Relaxed structures: InAs0.9375P0.0625/In0.5Al0.5As on InP(001)

Each layer is strained to the substrate's lattice, and an alloy is one quasirandom cell.

A superlattice of the two layers (Al12As47In36P), relaxed in r2SCAN:
96
Lattice="8.3226 0 0 0 8.3226 0 0 0 36.3892" pbc="T T T"
In 4.174 4.187 0.807
In 8.307 4.181 0.765
In 4.176 8.296 0.764
In 8.309 8.302 0.761
As 2.067 4.178 2.342
As 2.079 8.305 2.325
As 6.254 4.163 2.374
As 6.245 8.32 2.357
In 2.074 2.076 3.903
In 6.25 2.076 3.934
In 2.076 6.246 3.93
In 6.248 6.246 3.937
As 0.009 2.078 5.512
As 4.154 2.079 5.488
As 0.003 6.244 5.509
As 4.16 6.243 5.499
In 4.159 0.002 7.07
In 0.003 4.168 7.086
In 4.159 4.159 7.069
In 0.003 8.316 7.089
As 2.089 4.173 8.656
As 6.235 4.172 8.653
As 2.089 8.311 8.655
As 6.235 8.312 8.652
In 2.081 2.078 10.208
In 6.243 2.079 10.208
In 2.121 6.244 10.251
In 6.202 6.244 10.252
As 0.001 2.078 11.784
As 4.161 2.072 11.775
As 0.002 6.245 11.787
P 4.16 6.25 11.777
In 4.158 4.201 13.285
In 4.159 8.283 13.317
In 0.004 0.001 13.367
In 0.004 4.16 13.357
As 2.096 0.004 14.93
As 2.11 4.157 14.899
As 6.214 4.164 14.883
As 6.228 8.319 14.915
In 2.116 2.094 16.506
In 6.209 2.095 16.471
In 2.104 6.228 16.478
In 6.22 6.227 16.471
As 8.304 2.173 18.031
As 8.32 6.148 18.012
As 4.183 2.076 18.132
As 4.165 6.247 18.096
Al 4.178 4.178 19.448
Al 8.302 4.174 19.447
Al 4.18 8.305 19.467
In 8.297 8.312 19.491
As 2.081 4.161 20.754
As 6.237 4.253 20.836
As 2.195 0.005 20.885
As 6.119 8.232 20.968
In 2.124 2.124 22.399
In 6.203 2.119 22.393
In 2.119 6.203 22.392
Al 6.207 6.203 22.361
As 8.208 6.237 23.775
As 0.001 2.079 23.905
As 4.283 6.124 23.895
As 4.165 2.188 24.027
Al 4.196 4.196 25.417
In 8.282 4.199 25.416
In 4.199 8.281 25.413
In 8.28 8.279 25.413
As 2.187 4.278 26.822
As 6.127 4.165 26.94
As 2.079 8.215 26.938
As 6.239 0 27.056
In 2.118 2.12 28.335
Al 6.208 2.116 28.342
Al 2.115 6.209 28.329
Al 6.209 6.21 28.336
As 0 6.121 29.623
As 8.215 2.196 29.738
As 4.164 6.238 29.747
As 4.276 2.084 29.861
Al 8.288 4.197 31.15
In 8.284 8.284 31.123
Al 4.193 4.195 31.164
Al 4.196 8.288 31.159
As 2.076 4.167 32.441
As 2.172 0 32.523
As 6.243 4.283 32.569
As 6.146 8.209 32.651
In 2.099 2.107 34.057
In 6.226 2.105 34.063
In 2.091 6.222 34.068
Al 6.232 6.225 34.095
As 8.228 6.239 35.528
As 0.004 2.083 35.606
As 4.16 2.098 35.646
As 4.256 6.222 35.555
